NbSbO5 (P4/n)

NbSbO5 was built from NbAsO5 (P4/n; itself a constructed crystal) by replacing As by Sb.

Our DFT code relaxed the cell in r2SCAN, with our DFT code's soft PAW datasets, plane waves to 500 eV, Gaussian smearing of 0.02 eV. That geometry also served for the hybrid HSE06 (VASP).

Computing times, on virtual CPUs of a shared AMD EPYC server
Method | k-points | One run
r2SCAN (our DFT code) | 4×4×6 | 30 s on 1 CPU
MGGAC (VASP) | 4×4×6 | not given
r2SCAN+rVV10 (our DFT code) | 4×4×6 | 22 s on 1 CPU
HSE06 (VASP) | 2×2×3 | not given
RS-DDH (VASP) | 2×2×3 | not given
HSE06+BSE (VASP) | 4×4×6 | not given
One run is the wall time to compute the 14-atom cell from scratch, at fixed geometry with those k-points, plus any analysis of its bands, orbitals and charges, which differs between methods. One run of RS-DDH (VASP) leaves out the run for its permittivity. The time of a method with +BSE in its name includes its semilocal bands and screening, but not the run whose gap it borrows.

Spin-orbit coupling is left out of the properties listed below, though the crystal holds Sb. For the thermal conductivity, force constants were fitted to randomly displaced supercells, with k-meshes of their own, for the phonons' Boltzmann equation with three-phonon, four-phonon and isotope scattering. The crystal is perfect, ordered and at its 0 K volume, and conduction and scattering by electrons are left out. With r2SCAN or PBEsol, half of about 90 measured crystals came within a fifth and nine in ten within a factor of 2, not counting the softest and most anharmonic, for which no value is given. Heat that tunnels between modes is added, by Wigner's formula. A learned potential lacks long-range dipole forces, and is typically 10 to 25% from DFT.

Tetragonal, P4/n (No. 85, origin choice 1), with a = 6.839 Å, c = 4.040 Å
O 2c (0, 1/2, 0.245), 8g (0.218, 0.064, 0.257)
Sb 2a (0, 0, 0)
Nb 2c (1/2, 0, 0.314)

Method | Band gap (eV) | Formation energy (eV/atom) | Volume per atom (Å³) | Mean lattice thermal conductivity at 300 K (W/(m K))
r2SCAN | 2.66 | −2.034 | 13.50 | 5.03
HSE06 | 3.76 | n/a | n/a | n/a

In r2SCAN the gap is indirect; the valence edge is mainly O p; the conduction edge is mainly Nb d and Sb s. With a new fit of force constants to other supercells, with denser k-meshes, and a denser mesh of phonons, r2SCAN gives a mean lattice thermal conductivity at 300 K of 4.52 W/(m K). In VASP, PBEsol gives a mean lattice thermal conductivity at 300 K of 3.03 W/(m K) (while in our DFT code it gives 3.69 W/(m K)). PBEsol in our DFT code disagrees on the mean lattice thermal conductivity at 300 K, giving 3.69 W/(m K). Excitons were added by the Bethe-Salpeter equation (HSE06+BSE, in VASP), on r2SCAN bands moved rigidly to the gap of HSE06. In tests, such excitons' binding energies lay 10 to 90% above those of published calculations. The ions are held still. In a polar crystal their screening weakens the real binding, at times severalfold if it is well under 1 eV. The equation's k-mesh and limited bands can put its refractive index 5% off, or 10% near the absorption edge. HSE06's gap is often 1 to 3 eV too narrow in a wide-gap crystal, and about 1 eV in a thin film, which puts the excitons too low by as much, and an index up to 15% too high. In HSE06+BSE, the lowest direct exciton's binding energy is 0.60 eV, the lowest bright exciton's energy is 3.65 eV and the mean refractive index at 589 nm is 2.18. The binding energy counts from the smallest direct gap, and that exciton is bright.

At 0 K, r2SCAN finds no imaginary vibration at the zone centre.